Relaxed surfaces of Sr3Zn3CdMg2Sb6 (P31m)

Miller indices refer to the conventional cell with roughly a = 8.0 Å, c = 7.8 Å. A slab's termination, or an adsorbate's site, needn't be the most stable one. Unless it was free, the lattice is the bulk crystal's, which may come from another functional.

A (11-21) slab (3 Cd, 6 Mg, 18 Sb, 9 Sr and 9 Zn atoms), relaxed in r2SCAN with the first 15 atoms held:
45
Lattice="11.1824 0 0 2.6059 10.8745 0 0 0 24.6556" pbc="T T F"
Zn 4.39 3.462 11.272
Zn 12.714 7.077 11.26
Zn 9.845 10.714 11.26
Sb 6.898 2.501 12.056
Sb 4.039 6.125 12.056
Sb 12.337 9.73 12.073
Sr 10.24 2.166 12.301
Sr 7.382 5.822 12.339
Sr 4.492 9.454 12.301
Sb 10.728 5.47 12.545
Sb 7.819 9.158 12.545
Sb 2.405 1.896 12.607
Mg 4.931 0.949 13.337
Mg 2.072 4.574 13.337
Cd 10.305 8.127 13.396
Zn 4.356 0.523 8.44
Zn 1.524 4.114 8.44
Zn 9.841 7.761 8.441
Sb 12.348 6.794 8.549
Sb 9.485 10.425 8.549
Sb 4.019 3.17 8.557
Sb 10.623 2.536 8.761
Sr 7.314 2.85 8.806
Sb 7.794 6.147 8.831
Sr 4.476 6.448 8.806
Sb 4.942 9.739 8.761
Sr 12.801 10.096 8.814
Mg 10.247 5.144 9.798
Mg 7.39 8.766 9.798
Cd 1.794 1.415 9.896
Zn 7.436 2.908 14.687
Zn 4.561 6.553 14.687
Zn 12.846 10.131 14.711
Sb 9.785 1.828 15.631
Sb 6.936 5.47 15.637
Sb 4.058 9.09 15.631
Sr 10.228 5.132 15.8
Sr 7.375 8.75 15.8
Sr 1.928 1.52 15.866
Sb 5.188 1.106 16.214
Sb 2.285 4.787 16.214
Cd 4.851 3.826 16.335
Sb 10.65 8.399 16.276
Mg 7.754 0.235 16.447
Mg 2.035 7.486 16.447

A (10-10) slab (2 Cd, 4 Mg, 12 Sb, 6 Sr and 6 Zn atoms), relaxed in r2SCAN:
30
Lattice="7.8172 0 0 0 7.996 0 0 0 27.0223" pbc="T T F"
Sb 5.648 6.757 7.433
Sb 2.063 3.98 7.724
Sr 0.057 1.293 7.889
Mg 4.791 4.162 7.892
Zn 3.104 6.416 8.274
Sr 7.802 5.382 9.93
Zn 2.838 2.74 10.008
Sb 5.803 2.672 9.994
Cd 5.046 7.929 9.954
Sb 2.061 0.042 10.131
Sb 2.024 4.001 12.345
Mg 4.839 3.982 12.32
Sr 7.795 1.32 12.39
Zn 2.89 6.646 12.429
Sb 5.726 6.639 12.387
Zn 2.89 2.648 14.593
Sb 5.726 2.641 14.635
Sr 7.795 5.318 14.632
Sb 2.024 0.003 14.677
Mg 4.839 7.98 14.702
Sb 2.061 4.04 16.891
Zn 2.838 6.738 17.015
Sb 5.803 6.67 17.029
Sr 7.802 1.384 17.092
Cd 5.046 3.931 17.068
Zn 3.104 2.418 18.749
Mg 4.791 0.164 19.13
Sr 0.057 5.291 19.134
Sb 2.063 7.978 19.298
Sb 5.648 2.759 19.589

A (0001) slab (2 Cd, 4 Mg, 12 Sb, 6 Sr and 6 Zn atoms), relaxed in r2SCAN with the first 12 atoms held:
30
Lattice="7.996 0 0 -3.998 6.9248 0 0 0 29.0865" pbc="T T F"
Sb 0 0 12.741
Sb 3.998 2.308 12.703
Sb 0 4.617 12.703
Zn 5.321 0 13.569
Zn 1.337 2.316 13.569
Zn -2.661 4.608 13.569
Mg 3.998 2.308 15.517
Mg 0 4.617 15.517
Cd 0 0 15.647
Sb 5.284 0 16.429
Sb 1.356 2.349 16.429
Sb -2.642 4.576 16.429
Mg 3.998 2.308 7.842
Mg 0 4.617 7.842
Cd 0 0 8.041
Sb 5.285 0 8.521
Sb 1.356 2.348 8.521
Sb -2.642 4.577 8.521
Sr 2.65 0 10.671
Sr -1.325 2.295 10.671
Sr 2.673 4.629 10.671
Sr 2.646 0 18.479
Sr -1.323 2.291 18.479
Sr 2.675 4.634 18.479
Sb 0 0 20.706
Sb 3.998 2.308 20.707
Sb 0 4.617 20.707
Zn 5.326 0 20.921
Zn 1.335 2.312 20.921
Zn -2.663 4.612 20.921

A (21-31) slab (5 Cd, 10 Mg, 30 Sb, 15 Sr and 15 Zn atoms), relaxed in r2SCAN with the first 27 atoms held:
75
Lattice="11.1824 0 0 3.1117 15.596 0 0 0 28.4309" pbc="T T F"
Sb 5.516 14.087 11.964
Sb 7.151 9.844 12.392
Mg 8.043 15.176 12.458
Sr 10.493 10.204 12.598
Zn 1.774 5.195 12.664
Sb 2.657 10.594 12.718
Sb 4.266 6.339 13.231
Mg 5.184 11.647 13.285
Sr 7.604 6.659 13.39
Zn 10.108 1.671 13.503
Sb 10.931 7.003 13.56
Sb 1.433 2.786 14.046
Sr 4.776 3.168 14.208
Cd 2.235 8.201 14.154
Zn 10.361 13.745 14.316
Sb 8.122 3.5 14.445
Mg 10.649 4.589 14.94
Sb 12.869 14.853 14.874
Zn 7.492 10.203 15.146
Sr 5.029 15.213 15.08
Sb 5.263 0.007 15.2
Sb 9.984 11.348 15.713
Mg 7.79 1.06 15.767
Sr 13.322 11.668 15.872
Zn 4.643 6.679 15.985
Sb 5.466 12.012 16.042
Sb 7.151 7.794 16.528
Sb 7.125 11.882 8.242
Zn 4.654 10.761 8.304
Sb 2.622 12.515 8.285
Sr 10.466 12.149 8.516
Sb 4.275 8.251 9.123
Zn 1.776 7.368 9.266
Sr 7.565 8.765 9.298
Sb 10.923 9.053 9.285
Cd 5.033 13.446 9.298
Mg 2.248 10.239 9.947
Sb 1.414 4.818 9.964
Sb 8.053 5.557 10.024
Zn 10.078 3.877 10.082
Sr 4.741 5.161 10.156
Zn 7.313 0.381 10.844
Sb 9.772 1.342 10.789
Mg 10.505 6.723 10.808
Sb 5.185 1.929 10.863
Zn 7.499 12.18 10.926
Sr 1.869 1.686 10.996
Sb 10.033 13.384 11.552
Sr 13.379 13.747 11.601
Cd 7.536 3.315 11.695
Zn 4.629 8.717 11.819
Zn 1.937 2.982 16.711
Sr 10.454 8.151 16.757
Cd 8.008 13.223 16.887
Sb 2.655 8.5 16.984
Sb 4.316 4.266 17.353
Sr 7.635 4.578 17.545
Mg 5.185 9.63 17.523
Zn 13.374 15.082 17.518
Sb 10.885 5.044 17.777
Mg 2.248 5.913 17.834
Sb 1.473 0.682 18.206
Sr 4.74 1.133 18.296
Zn 10.645 11.42 18.322
Cd 10.567 2.429 18.517
Sb 8.002 1.478 18.615
Zn 7.595 8.772 18.982
Sb 12.887 12.826 19.026
Sr 5.037 13.09 19.154
Mg 10.791 14.506 19.471
Sb 8.172 13.807 19.727
Sb 10.045 9.363 19.894
Sr 2.211 9.756 19.959
Sb 5.559 9.881 20.326
Mg 8.036 11.181 20.467
